Relaxed structures from a DFT study of N on O's site in amorphous In-Zn oxide (In:Zn = 1:2)

They can include metastable forms and reference structures, such as a clean host or a free molecule. Learned potentials proposed many of the starting structures, and made any amorphous part.

A periodic cell (In24NO83Zn48, charge +1), relaxed in r2SCAN:
156
Lattice="12.443 0 0 0 12.443 0 0 0 12.443" pbc="T T T"
O 8.803 5.947 0.04
O 1.468 6.527 0.145
O 8.897 9.524 0.195
O 3.754 10.777 0.245
Zn 7.715 1.797 0.514
In 3.702 6.158 0.546
In 4.357 0.402 0.599
In 11.027 9.502 0.573
O 2.17 0.305 1.039
O 4.173 8.203 1.036
O 4.83 2.392 1.181
O 8.447 0.05 1.33
Zn 0.736 1.639 1.266
O 11.089 1.964 1.269
Zn 6.101 7.724 1.34
O 0.706 9.625 1.341
O 11.22 7.552 1.474
O 6.487 10.345 1.469
O 5.773 5.728 1.556
O 0.732 3.763 1.697
Zn 3.19 3.269 1.761
In 10.493 12.425 1.85
In 7.841 5.138 1.882
In 0.963 7.602 1.876
O 7.627 2.988 2.106
In 4.274 10.041 2.237
Zn 11.295 3.599 2.331
In 8.308 9.572 2.29
O 3.259 5.164 2.45
O 7.792 7.558 2.378
O 10.315 10.289 2.514
Zn 6.812 11.947 2.644
O 9.8 4.859 2.729
O 4.61 12.13 2.696
O 0.029 0.078 2.784
Zn 5.802 2.503 2.837
Zn 2.593 0.163 3.049
Zn 10.611 6.598 3.018
Zn 0.611 10.647 3.025
O 2.488 2.081 3.194
Zn 1.472 4.826 3.171
O 0.075 6.178 3.308
O 2.368 7.685 3.484
Zn 8.391 1.842 3.612
In 5.019 5.487 3.566
O 5.151 8.913 3.73
O 2.458 10.811 3.807
O 6.604 1.011 3.853
O 9.902 0.631 3.958
O 7.765 10.692 4.013
O 7.135 5.326 4.083
O 11.433 3.176 4.272
Zn 7.949 7.086 4.32
O 0.026 9.294 4.319
Zn 10.581 9.458 4.334
O 4.949 3.495 4.366
In 11.962 1.117 4.535
Zn 9.601 4.11 4.548
O 9.915 7.563 4.533
Zn 4.987 0.293 4.72
In 0.766 7.411 4.843
In 3.692 8.257 5.03
Zn 6.351 9.727 5.038
In 2.892 2.779 5.112
O 1.857 4.718 5.092
Zn 8.948 11.794 5.115
O 8.292 2.911 5.27
Zn 6.583 3.829 5.479
O 4.654 6.346 5.492
Zn 1.41 10.353 5.556
O 0.162 11.87 5.741
O 7.323 8.165 5.77
O 0.876 2.13 5.889
In 12.374 4.184 5.949
O 5.578 11.312 5.908
O 3.669 1.004 6.002
O 10.007 10.335 5.97
O 10.279 4.86 6.186
Zn 10.531 6.786 6.247
O 1.906 8.541 6.255
Zn 3.277 5.396 6.488
O 0.024 6.365 6.482
Zn 6.145 7.032 6.82
O 4.727 8.846 6.75
Zn 8.666 9.149 6.774
Zn 8.092 1.909 6.927
O 8.564 0.06 6.961
O 3.188 3.604 7.136
Zn 11.213 11.334 7.093
In 1.369 0.538 7.21
O 6.266 2.762 7.258
Zn 6.797 11.863 7.326
O 7.433 5.404 7.471
In 4.255 10.78 7.481
O 2.186 11.063 7.563
Zn 9.192 4.411 7.695
Zn 1.243 7.372 7.733
O 9.741 7.765 7.66
In 4.381 1.959 7.858
O 12.219 3.703 8.059
O 2.956 6.52 8.058
O 7.561 10.165 8.057
O 11.886 0.393 8.166
O 9.162 2.596 8.404
O 5.278 0.066 8.464
Zn 11.102 2.132 8.46
Zn 1.735 3.428 8.507
Zn 4.195 7.947 8.462
Zn 6.521 4.135 8.637
O 2.393 1.611 8.728
Zn 8.259 6.769 8.689
Zn 8.937 11.286 8.802
O 6.094 7.379 8.861
O 10.807 10.517 9.008
O 0.055 7.286 9.248
O 3.943 9.678 9.325
O 4.54 4.142 9.402
O 9.704 5.373 9.408
In 11.84 5.254 9.478
In 10.622 8.466 9.455
Zn 2.094 10.428 9.47
Zn 6.863 9.131 9.583
Zn 3.183 5.537 9.768
O 1.429 4.727 9.963
O 8.598 8.159 10.03
Zn 8.884 1.616 10.177
O 10.888 1.589 10.339
In 11.574 12.081 10.323
N 5.756 4.297 10.414
O 8.692 12.163 10.449
Zn 5.461 12.373 10.397
O 1.256 11.915 10.497
Zn 2.102 1.298 10.69
Zn 5.832 6.28 10.66
O 6.086 10.463 10.794
O 3.916 6.894 10.942
O 4.024 1.255 11.068
Zn 9.054 4.601 11.081
Zn 0.869 7.743 11.093
O 1.933 9.308 11.077
O 11.328 8.119 11.402
In 4.372 9.101 11.442
O 8.709 2.848 11.645
O 11.444 4.736 11.582
Zn 4.791 3.072 11.653
O 0.816 2.282 11.763
O 6.326 7.785 11.786
Zn 11.136 2.612 11.9
Zn 8.268 7.792 11.908
O 6.365 0.53 12.115
In 1.147 4.347 12.092
In 7.611 11.216 12.114
O 3.246 4.187 12.319
Zn 10.78 6.402 12.435
In 1.572 10.992 12.413
O 11.532 11.474 12.391

A periodic cell (In24NO83Zn48, charge +1), relaxed in HSE06:
156
Lattice="12.443 0 0 0 12.443 0 0 0 12.443" pbc="T T T"
O 8.821 5.945 0.061
O 1.467 6.543 0.158
O 8.892 9.532 0.19
O 3.769 10.768 0.234
Zn 7.715 1.791 0.507
In 4.345 0.407 0.603
In 3.69 6.174 0.55
In 11.018 9.511 0.572
O 2.17 0.28 1.042
O 4.213 8.196 1.018
O 4.814 2.391 1.178
O 8.46 0.048 1.321
Zn 0.749 1.633 1.29
O 11.096 1.963 1.272
Zn 6.132 7.669 1.298
O 0.699 9.637 1.34
O 11.225 7.567 1.468
O 6.506 10.354 1.462
O 5.795 5.704 1.567
O 0.747 3.775 1.702
Zn 3.194 3.293 1.772
In 7.853 5.12 1.897
In 0.95 7.621 1.873
In 10.494 12.427 1.851
O 7.63 2.987 2.104
In 4.383 10.037 2.177
Zn 11.311 3.59 2.346
In 8.31 9.575 2.279
O 7.797 7.575 2.376
O 3.275 5.193 2.453
O 10.301 10.291 2.505
Zn 6.846 11.961 2.631
O 9.804 4.856 2.741
O 4.609 12.109 2.683
O 0.012 0.088 2.79
Zn 5.802 2.504 2.821
Zn 10.613 6.602 3.009
Zn 0.624 10.655 3.033
Zn 2.607 0.156 3.054
O 2.494 2.081 3.189
Zn 1.484 4.862 3.173
O 0.08 6.204 3.303
O 2.34 7.707 3.477
Zn 8.387 1.839 3.612
In 5.032 5.486 3.567
O 5.124 8.934 3.732
O 6.598 1.013 3.837
O 2.419 10.858 3.88
O 9.899 0.628 3.957
O 7.763 10.685 3.999
O 7.136 5.33 4.081
O 11.438 3.164 4.287
O 4.946 3.502 4.348
Zn 7.949 7.094 4.314
O 0.006 9.315 4.327
Zn 10.566 9.463 4.335
In 11.951 1.109 4.54
O 9.916 7.559 4.531
Zn 9.614 4.108 4.566
Zn 5 0.269 4.712
In 0.745 7.449 4.832
In 3.668 8.269 5.011
Zn 6.341 9.726 5.032
In 2.877 2.768 5.104
O 1.849 4.69 5.091
Zn 8.937 11.79 5.118
O 8.294 2.908 5.266
Zn 6.575 3.795 5.46
O 4.638 6.36 5.471
Zn 1.398 10.38 5.572
O 7.319 8.167 5.767
O 0.123 11.888 5.77
O 0.87 2.116 5.891
O 5.58 11.308 5.921
O 3.686 1.015 5.973
In 12.38 4.176 5.952
O 9.992 10.336 5.975
O 10.299 4.851 6.2
Zn 10.537 6.778 6.243
O 1.891 8.548 6.246
O 0.033 6.364 6.447
Zn 3.275 5.39 6.477
O 4.695 8.86 6.727
Zn 6.14 7.041 6.811
Zn 8.667 9.139 6.782
Zn 8.1 1.91 6.929
O 8.545 0.057 6.963
O 3.196 3.592 7.12
Zn 11.196 11.332 7.109
In 1.338 0.544 7.226
O 6.257 2.748 7.255
Zn 6.791 11.841 7.348
O 7.452 5.402 7.5
In 4.24 10.782 7.468
O 2.186 11.09 7.563
Zn 9.21 4.41 7.712
Zn 1.23 7.356 7.714
O 9.763 7.766 7.663
In 4.374 1.935 7.816
O 2.945 6.52 8.048
O 12.231 3.705 8.065
O 7.568 10.153 8.069
O 11.886 0.385 8.202
O 9.176 2.591 8.4
Zn 4.181 7.958 8.435
O 5.258 0.057 8.465
Zn 11.11 2.132 8.49
Zn 1.755 3.432 8.504
Zn 6.501 4.127 8.624
O 2.396 1.606 8.716
Zn 8.287 6.759 8.686
O 6.072 7.383 8.84
Zn 8.933 11.277 8.823
O 10.799 10.515 9.036
O 0.047 7.275 9.247
O 3.937 9.684 9.313
O 4.529 4.162 9.408
O 9.735 5.361 9.426
In 11.856 5.246 9.492
In 10.625 8.461 9.457
Zn 2.107 10.447 9.477
Zn 6.862 9.112 9.584
Zn 3.177 5.556 9.768
O 1.433 4.722 9.974
O 8.611 8.145 10.022
Zn 8.877 1.62 10.18
In 11.591 12.072 10.335
O 10.877 1.562 10.364
N 5.714 4.301 10.39
O 8.602 12.178 10.434
Zn 5.456 12.36 10.404
O 1.257 11.909 10.524
Zn 5.818 6.28 10.636
Zn 2.113 1.289 10.687
O 6.078 10.441 10.802
O 3.909 6.909 10.953
O 4.024 1.247 11.081
Zn 9.069 4.598 11.104
Zn 0.866 7.756 11.094
O 1.941 9.312 11.079
O 11.327 8.133 11.399
In 4.374 9.092 11.426
O 8.646 2.856 11.621
O 11.471 4.733 11.59
Zn 4.781 3.079 11.656
O 0.843 2.29 11.777
O 6.347 7.768 11.762
Zn 11.206 2.593 11.901
Zn 8.285 7.79 11.9
O 6.343 0.505 12.146
In 1.16 4.354 12.104
In 7.602 11.216 12.108
O 3.245 4.215 12.331
Zn 10.793 6.407 12.434
In 1.598 10.973 12.422
O 11.502 11.47 12.386

A periodic cell (In24NO83Zn48, net moment 1 μB), relaxed in r2SCAN:
156
Lattice="12.443 0 0 0 12.443 0 0 0 12.443" pbc="T T T"
O 11.523 11.473 0.011
O 8.839 6.007 0.124
O 1.522 6.524 0.154
O 8.923 9.568 0.214
O 3.75 10.77 0.297
Zn 7.725 1.829 0.532
In 3.754 6.144 0.551
In 11.041 9.487 0.609
In 4.377 0.368 0.659
O 2.144 0.275 1.089
O 4.115 8.204 1.064
Zn 0.723 1.628 1.212
O 4.806 2.369 1.165
O 8.463 0.076 1.344
O 11.128 1.966 1.292
Zn 6.071 7.814 1.428
O 0.723 9.617 1.385
O 11.259 7.539 1.49
O 6.493 10.397 1.471
O 5.791 5.791 1.569
O 0.775 3.751 1.72
Zn 3.188 3.249 1.785
In 7.865 5.175 1.906
In 1.002 7.581 1.882
In 10.505 12.434 1.877
O 7.604 3.023 2.117
In 8.314 9.636 2.299
In 4.154 10.036 2.304
Zn 11.337 3.599 2.364
O 7.798 7.629 2.406
O 3.285 5.155 2.458
O 10.336 10.286 2.558
Zn 6.77 11.958 2.666
O 4.577 12.112 2.746
O 0.027 0.052 2.842
Zn 5.775 2.548 2.843
O 9.825 4.85 2.76
Zn 10.639 6.59 3.032
Zn 2.549 0.159 3.085
Zn 0.583 10.622 3.079
Zn 1.503 4.813 3.195
O 2.533 2.076 3.252
O 0.103 6.167 3.323
O 2.369 7.695 3.514
Zn 8.356 1.868 3.638
In 5.043 5.493 3.575
O 5.152 8.911 3.722
O 6.572 1.034 3.839
O 2.452 10.776 3.83
O 9.89 0.661 3.973
O 7.761 10.739 4.026
O 7.162 5.38 4.073
O 11.445 3.177 4.301
Zn 7.981 7.13 4.328
O 4.995 3.531 4.421
O 0.03 9.28 4.399
Zn 10.579 9.439 4.372
In 11.956 1.116 4.567
Zn 9.612 4.106 4.579
O 9.952 7.54 4.567
Zn 4.975 0.339 4.757
In 0.769 7.382 4.878
In 3.699 8.258 5.049
Zn 6.341 9.765 5.027
O 1.865 4.723 5.115
Zn 8.95 11.822 5.137
In 2.922 2.779 5.162
O 8.269 2.936 5.285
O 4.664 6.363 5.494
Zn 6.635 3.994 5.607
Zn 1.406 10.308 5.623
O 7.324 8.224 5.749
O 0.167 11.847 5.763
O 0.878 2.12 5.908
O 5.574 11.335 5.914
In 12.38 4.172 5.983
O 9.992 10.349 5.983
O 3.667 1.002 6.068
O 10.276 4.835 6.231
Zn 10.524 6.757 6.307
O 1.923 8.473 6.305
Zn 3.297 5.397 6.485
O 0.031 6.34 6.525
Zn 6.193 7.038 6.791
O 4.707 8.884 6.756
Zn 8.658 9.16 6.802
O 8.558 0.107 6.972
Zn 8.067 1.96 6.961
Zn 11.216 11.307 7.119
In 1.343 0.518 7.229
O 3.182 3.616 7.158
O 6.248 2.778 7.309
O 7.357 5.392 7.309
Zn 6.788 11.909 7.32
In 4.25 10.806 7.499
O 2.171 11.032 7.583
Zn 9.143 4.442 7.749
O 9.688 7.752 7.683
Zn 1.313 7.269 7.79
In 4.359 1.99 7.972
O 12.241 3.692 8.083
O 3.059 6.443 8.131
O 7.583 10.23 8.06
O 11.844 0.38 8.179
O 9.173 2.607 8.434
O 5.269 0.067 8.476
Zn 11.115 2.138 8.485
Zn 1.737 3.418 8.537
Zn 4.213 7.955 8.463
O 2.331 1.578 8.746
Zn 6.346 4.116 8.706
Zn 8.206 6.71 8.745
O 6.15 7.516 8.797
Zn 8.96 11.349 8.78
O 10.798 10.48 9.014
O 0.081 7.279 9.271
O 9.77 5.406 9.401
O 3.959 9.679 9.359
In 11.861 5.234 9.517
In 10.604 8.424 9.473
Zn 2.086 10.384 9.497
O 4.525 3.599 9.604
Zn 6.917 9.207 9.585
Zn 3.393 5.291 9.768
O 1.491 4.74 9.972
O 8.583 8.15 10.076
Zn 8.958 1.668 10.211
N 7.008 5.014 10.226
O 10.971 1.642 10.38
In 11.457 12.069 10.378
Zn 5.43 12.338 10.407
O 1.156 11.824 10.505
O 8.874 12.179 10.485
Zn 5.952 6.513 10.635
Zn 1.977 1.195 10.66
O 6.131 10.522 10.794
O 4.037 6.749 10.931
Zn 8.71 4.682 11.046
O 3.895 1.002 11.102
Zn 0.886 7.723 11.103
O 1.992 9.27 11.126
Zn 4.377 2.888 11.431
O 11.348 8.126 11.419
In 4.395 9.134 11.487
O 11.515 4.752 11.626
O 8.855 2.865 11.739
O 0.874 2.284 11.775
O 6.307 7.98 11.88
Zn 10.97 2.732 11.951
Zn 8.264 7.823 11.969
O 6.389 0.585 12.08
In 1.157 4.346 12.098
In 7.644 11.266 12.126
O 3.253 4.178 12.339
Zn 10.782 6.386 12.44
In 1.563 10.978 12.436

A periodic cell (In24NO83Zn48, net moment 1 μB), relaxed in HSE06:
156
Lattice="12.443 0 0 0 12.443 0 0 0 12.443" pbc="T T T"
In 1.625 10.937 0.007
O 11.448 11.476 0.018
O 8.845 6.006 0.141
O 1.517 6.535 0.175
O 8.904 9.572 0.215
O 3.798 10.761 0.256
Zn 7.724 1.827 0.523
In 3.733 6.146 0.548
In 11.024 9.499 0.613
In 4.362 0.383 0.658
O 4.179 8.188 1.031
O 2.153 0.226 1.105
Zn 0.721 1.587 1.229
O 4.781 2.372 1.156
O 8.459 0.075 1.345
O 11.127 1.964 1.31
Zn 6.12 7.705 1.344
O 0.711 9.63 1.376
O 11.254 7.555 1.486
O 6.504 10.415 1.466
O 5.811 5.737 1.569
O 0.801 3.756 1.736
Zn 3.172 3.26 1.796
In 7.878 5.148 1.921
In 0.978 7.601 1.884
In 10.495 12.428 1.882
O 7.607 3.019 2.112
In 4.396 10.034 2.19
In 8.299 9.627 2.295
Zn 11.365 3.588 2.39
O 7.794 7.633 2.402
O 3.301 5.178 2.454
O 10.301 10.282 2.551
Zn 6.83 11.992 2.66
O 4.595 12.094 2.721
O 0 0.057 2.842
Zn 5.767 2.55 2.816
O 9.829 4.845 2.771
Zn 10.633 6.595 3.026
Zn 2.593 0.133 3.107
Zn 0.625 10.634 3.084
Zn 1.517 4.864 3.197
O 2.554 2.055 3.256
O 0.096 6.19 3.323
O 2.335 7.695 3.508
Zn 8.358 1.871 3.638
In 5.047 5.501 3.576
O 5.142 8.924 3.728
O 6.566 1.056 3.832
O 9.881 0.654 3.976
O 7.746 10.731 4.017
O 2.416 10.831 3.951
O 7.154 5.378 4.076
O 11.447 3.161 4.322
Zn 7.971 7.135 4.324
O 4.979 3.54 4.391
O 0.009 9.298 4.389
Zn 10.566 9.45 4.369
In 11.945 1.102 4.569
Zn 9.626 4.11 4.598
O 9.943 7.539 4.564
Zn 5.001 0.341 4.766
In 0.742 7.422 4.869
In 3.661 8.299 5.011
Zn 6.321 9.762 5.049
O 1.857 4.691 5.111
Zn 8.934 11.815 5.143
In 2.899 2.761 5.161
O 8.281 2.933 5.285
O 4.642 6.392 5.474
Zn 6.604 3.908 5.553
Zn 1.39 10.344 5.64
O 7.315 8.218 5.758
O 0.114 11.869 5.797
O 0.87 2.104 5.913
O 5.588 11.351 5.932
In 12.385 4.166 5.985
O 9.975 10.349 5.986
O 3.697 1.026 6.064
O 10.295 4.831 6.245
Zn 10.533 6.752 6.298
O 1.897 8.488 6.298
Zn 3.285 5.402 6.464
O 0.041 6.338 6.492
O 4.656 8.941 6.71
Zn 6.2 7.003 6.778
Zn 8.659 9.148 6.808
O 8.542 0.107 6.982
Zn 8.08 1.963 6.969
O 3.18 3.616 7.144
Zn 11.194 11.305 7.14
In 1.297 0.527 7.255
O 6.244 2.779 7.29
O 7.393 5.415 7.374
Zn 6.783 11.896 7.357
In 4.222 10.844 7.475
O 2.158 11.067 7.597
O 9.727 7.763 7.682
Zn 9.165 4.44 7.766
Zn 1.296 7.264 7.771
In 4.35 1.995 7.956
O 12.248 3.699 8.086
O 3.049 6.452 8.116
O 7.595 10.222 8.07
O 11.834 0.372 8.223
O 9.184 2.603 8.44
Zn 4.199 7.988 8.396
O 5.25 0.077 8.483
Zn 11.126 2.142 8.516
Zn 1.747 3.421 8.533
O 2.321 1.575 8.745
Zn 6.334 4.113 8.696
Zn 8.24 6.712 8.73
O 6.112 7.525 8.769
Zn 8.96 11.341 8.802
O 10.796 10.479 9.043
O 0.078 7.268 9.276
O 3.957 9.696 9.339
O 9.799 5.401 9.418
In 11.876 5.227 9.533
In 10.616 8.423 9.475
Zn 2.097 10.402 9.508
O 4.508 3.598 9.587
Zn 6.912 9.191 9.576
Zn 3.377 5.312 9.759
O 1.488 4.728 9.987
O 8.597 8.14 10.055
Zn 8.967 1.672 10.217
N 7.007 4.988 10.233
O 10.976 1.627 10.406
In 11.46 12.063 10.405
Zn 5.41 12.321 10.415
O 8.838 12.19 10.489
Zn 5.945 6.514 10.583
O 1.148 11.802 10.553
Zn 1.969 1.18 10.664
O 6.138 10.513 10.793
O 4.037 6.744 10.942
O 3.886 1.004 11.113
Zn 8.72 4.689 11.055
Zn 0.886 7.727 11.11
O 2.022 9.256 11.127
Zn 4.354 2.898 11.418
O 11.347 8.144 11.419
In 4.403 9.107 11.445
O 11.534 4.753 11.637
O 8.858 2.865 11.743
O 0.89 2.274 11.807
O 6.329 7.973 11.829
Zn 8.285 7.823 11.945
Zn 10.967 2.724 11.972
O 6.375 0.572 12.097
In 1.157 4.331 12.113
In 7.643 11.272 12.114
O 3.244 4.194 12.338
Zn 10.789 6.391 12.44

A periodic cell (In24NO83Zn48, charge -1), relaxed in r2SCAN:
156
Lattice="12.443 0 0 0 12.443 0 0 0 12.443" pbc="T T T"
O 11.525 11.459 0.034
O 8.822 6.032 0.076
O 1.529 6.485 0.179
O 8.938 9.569 0.226
O 3.788 10.743 0.154
Zn 7.675 1.827 0.517
In 4.33 0.38 0.643
In 3.747 6.098 0.55
In 11.05 9.468 0.608
O 4.188 8.153 0.982
O 4.794 2.379 1.148
O 2.172 0.17 1.179
Zn 6.158 7.677 1.239
Zn 0.717 1.508 1.274
O 11.108 1.962 1.319
O 8.43 0.087 1.363
O 0.738 9.606 1.392
O 6.534 10.363 1.411
O 5.78 5.732 1.511
O 11.24 7.517 1.495
Zn 3.162 3.217 1.84
O 0.846 3.675 1.804
In 7.886 5.175 1.882
In 0.957 7.556 1.88
In 10.487 12.409 1.88
O 7.6 3.04 2.071
In 4.469 9.987 2.063
In 8.319 9.603 2.305
Zn 11.384 3.57 2.411
O 7.8 7.605 2.35
O 3.296 5.146 2.482
O 10.323 10.266 2.557
O 4.637 12.022 2.62
Zn 6.749 11.97 2.661
O 0.01 0.044 2.844
Zn 5.762 2.628 2.813
O 9.846 4.818 2.756
Zn 10.613 6.575 3.042
Zn 0.677 10.637 3.097
Zn 2.745 0.063 3.213
Zn 1.528 4.838 3.242
O 2.672 1.984 3.32
O 0.073 6.131 3.345
O 2.299 7.663 3.495
Zn 8.387 1.886 3.564
In 5.047 5.555 3.58
O 5.166 8.949 3.685
O 6.572 1.102 3.766
O 9.873 0.646 3.918
O 7.165 5.415 3.967
O 7.7 10.736 3.97
O 2.406 10.809 4.104
O 11.437 3.145 4.348
Zn 7.939 7.163 4.302
O 5.011 3.569 4.434
O 12.441 9.301 4.385
Zn 10.558 9.458 4.391
In 11.92 1.071 4.589
Zn 9.607 4.117 4.603
O 9.924 7.529 4.569
In 0.7 7.406 4.882
In 3.582 8.465 4.92
Zn 5.293 0.613 5.04
Zn 6.262 9.816 5.086
Zn 8.874 11.818 5.076
In 2.928 2.727 5.227
O 8.255 2.924 5.208
O 1.857 4.671 5.152
O 4.59 6.506 5.438
Zn 6.64 3.99 5.582
O 7.266 8.242 5.726
Zn 1.255 10.362 5.739
O 0.904 2.068 5.925
O 12.389 11.864 5.879
In 12.359 4.154 6.008
O 9.887 10.315 5.971
O 5.826 11.487 6.008
O 3.801 0.995 6.167
O 10.243 4.79 6.291
Zn 10.451 6.715 6.313
O 1.847 8.489 6.311
Zn 3.322 5.419 6.425
O 12.425 6.331 6.518
O 4.576 9.19 6.576
Zn 6.244 6.914 6.72
O 8.699 0.2 6.838
Zn 8.591 9.142 6.815
Zn 8.154 2.023 6.934
O 7.251 5.254 6.988
O 3.243 3.64 7.177
Zn 10.836 11.45 7.211
In 1.152 0.513 7.34
O 6.292 2.692 7.361
In 4.228 11.092 7.373
Zn 7.023 11.993 7.508
O 2.129 11.103 7.584
Zn 1.319 7.244 7.749
O 9.593 7.696 7.701
Zn 9.048 4.596 7.854
In 4.408 2.023 8.067
O 12.293 3.641 8.092
O 3.086 6.472 8.082
O 7.614 10.249 8.109
Zn 4.147 8.101 8.166
O 11.7 0.397 8.288
O 5.35 0.108 8.529
O 9.14 2.695 8.491
Zn 1.785 3.407 8.515
Zn 11.048 2.201 8.562
O 6.026 7.589 8.616
O 2.327 1.559 8.749
Zn 6.411 4.156 8.651
Zn 8.184 6.809 8.966
O 10.878 10.364 9.096
O 0.187 7.216 9.289
O 3.988 9.737 9.264
O 9.955 5.519 9.432
In 10.732 8.253 9.422
Zn 6.592 9.242 9.437
Zn 2.114 10.396 9.465
Zn 8.933 10.555 9.456
O 4.597 3.638 9.641
In 11.957 5.159 9.568
Zn 3.415 5.317 9.703
N 7.248 5.326 9.875
O 1.549 4.672 10.008
O 8.662 8.498 10.044
Zn 8.942 1.595 10.197
In 11.433 12.065 10.409
Zn 5.401 12.316 10.439
O 10.945 1.658 10.457
Zn 5.901 6.453 10.513
O 1.155 11.799 10.513
O 8.938 12.099 10.582
Zn 1.972 1.178 10.662
O 6.136 10.529 10.79
O 4.027 6.724 10.932
Zn 8.6 4.672 11.017
O 3.888 1.029 11.093
Zn 0.931 7.677 11.124
O 2.023 9.233 11.079
O 11.384 8.065 11.425
In 4.333 9.049 11.369
Zn 4.403 2.909 11.457
O 8.778 2.862 11.697
O 11.554 4.696 11.704
O 6.331 7.952 11.733
O 0.917 2.2 11.86
Zn 8.287 7.875 11.865
Zn 10.861 2.754 12.015
O 6.371 0.581 12.084
In 1.165 4.259 12.155
In 7.627 11.267 12.157
O 3.242 4.149 12.374
Zn 10.771 6.353 12.427
In 1.599 10.937 12.429

A periodic cell (In24NO83Zn48, charge -1), relaxed in HSE06:
156
Lattice="12.443 0 0 0 12.443 0 0 0 12.443" pbc="T T T"
O 11.485 11.457 0.032
O 8.82 6.025 0.098
O 3.796 10.736 0.15
O 1.53 6.498 0.189
O 8.934 9.578 0.225
Zn 7.686 1.823 0.517
In 4.326 0.383 0.637
In 3.744 6.106 0.555
In 11.039 9.473 0.605
O 4.2 8.155 0.976
O 4.771 2.375 1.149
O 2.167 0.158 1.164
Zn 6.163 7.665 1.234
Zn 0.706 1.495 1.259
O 11.104 1.962 1.315
O 8.431 0.084 1.365
O 0.727 9.611 1.376
O 6.538 10.365 1.406
O 5.787 5.73 1.516
O 11.243 7.529 1.487
Zn 3.152 3.231 1.841
O 0.854 3.69 1.802
In 7.886 5.165 1.898
In 0.951 7.571 1.874
In 10.479 12.412 1.881
In 4.489 9.989 2.048
O 7.593 3.042 2.068
O 7.801 7.634 2.348
In 8.315 9.622 2.295
Zn 11.393 3.559 2.421
O 3.304 5.165 2.48
O 10.31 10.271 2.55
O 4.636 12.017 2.589
Zn 6.744 11.972 2.663
O 12.436 0.058 2.841
Zn 5.756 2.614 2.806
O 9.848 4.819 2.762
Zn 10.619 6.576 3.032
Zn 0.673 10.647 3.083
Zn 2.756 0.077 3.197
Zn 1.533 4.863 3.242
O 2.678 1.995 3.327
O 0.084 6.159 3.336
O 2.284 7.692 3.489
Zn 8.374 1.883 3.572
In 5.055 5.538 3.574
O 5.134 8.972 3.688
O 6.562 1.099 3.773
O 9.876 0.649 3.919
O 7.165 5.433 3.957
O 7.697 10.735 3.966
O 2.383 10.844 4.091
Zn 7.944 7.182 4.29
O 11.448 3.138 4.357
O 5.019 3.576 4.426
O 12.433 9.319 4.38
Zn 10.552 9.462 4.388
In 11.919 1.067 4.588
Zn 9.623 4.117 4.613
O 9.931 7.529 4.565
In 0.691 7.439 4.867
In 3.587 8.429 4.925
Zn 5.312 0.623 5.081
Zn 6.253 9.816 5.076
Zn 8.873 11.82 5.08
In 2.912 2.724 5.23
O 8.261 2.932 5.205
O 1.849 4.652 5.15
O 4.588 6.491 5.422
Zn 6.646 3.993 5.581
O 7.268 8.249 5.724
Zn 1.276 10.377 5.717
O 0.895 2.058 5.929
O 12.396 11.874 5.883
In 12.363 4.154 6.008
O 9.888 10.321 5.973
O 5.796 11.471 6.022
O 3.802 1.029 6.166
O 10.263 4.792 6.295
Zn 10.459 6.716 6.311
O 1.844 8.495 6.294
Zn 3.317 5.413 6.423
O 12.436 6.338 6.483
O 4.557 9.172 6.578
Zn 6.263 6.913 6.719
O 8.649 0.205 6.827
Zn 8.598 9.139 6.821
Zn 8.146 2.029 6.933
O 7.26 5.249 6.993
O 3.234 3.637 7.174
Zn 10.876 11.421 7.215
In 1.158 0.514 7.339
O 6.281 2.684 7.366
In 4.229 11.059 7.395
Zn 7.004 11.966 7.516
O 2.143 11.117 7.589
Zn 1.309 7.24 7.73
O 9.61 7.699 7.705
Zn 9.069 4.582 7.862
In 4.398 2.023 8.058
O 12.291 3.651 8.09
O 3.073 6.471 8.077
O 7.625 10.239 8.126
Zn 4.154 8.089 8.176
O 11.721 0.381 8.297
O 5.322 0.101 8.53
O 9.156 2.682 8.483
Zn 1.781 3.403 8.516
Zn 11.064 2.186 8.565
O 6.028 7.583 8.616
O 2.318 1.556 8.749
Zn 6.398 4.155 8.651
Zn 8.203 6.794 8.982
O 10.886 10.355 9.11
O 0.179 7.215 9.282
O 3.986 9.727 9.274
O 9.973 5.526 9.427
In 10.732 8.247 9.425
Zn 6.618 9.222 9.455
Zn 2.119 10.404 9.474
Zn 8.944 10.552 9.468
O 4.582 3.633 9.634
In 11.963 5.161 9.57
Zn 3.401 5.324 9.711
N 7.254 5.313 9.875
O 1.54 4.671 10.011
O 8.673 8.486 10.049
Zn 8.952 1.589 10.192
In 11.439 12.054 10.419
Zn 5.396 12.308 10.441
O 10.951 1.634 10.456
Zn 5.913 6.454 10.514
O 1.15 11.787 10.54
O 8.916 12.095 10.586
Zn 1.969 1.167 10.666
O 6.14 10.524 10.794
O 4.036 6.719 10.941
Zn 8.589 4.668 11.037
O 3.884 1.026 11.102
Zn 0.925 7.684 11.125
O 2.032 9.229 11.084
O 11.379 8.071 11.422
In 4.341 9.044 11.372
Zn 4.385 2.911 11.456
O 8.785 2.851 11.691
O 11.566 4.7 11.698
O 6.335 7.956 11.728
O 0.925 2.212 11.86
Zn 8.29 7.88 11.876
Zn 10.87 2.746 12.005
O 6.363 0.577 12.092
In 1.167 4.263 12.16
In 7.618 11.274 12.159
O 3.238 4.169 12.371
Zn 10.77 6.355 12.424
In 1.626 10.917 12.432
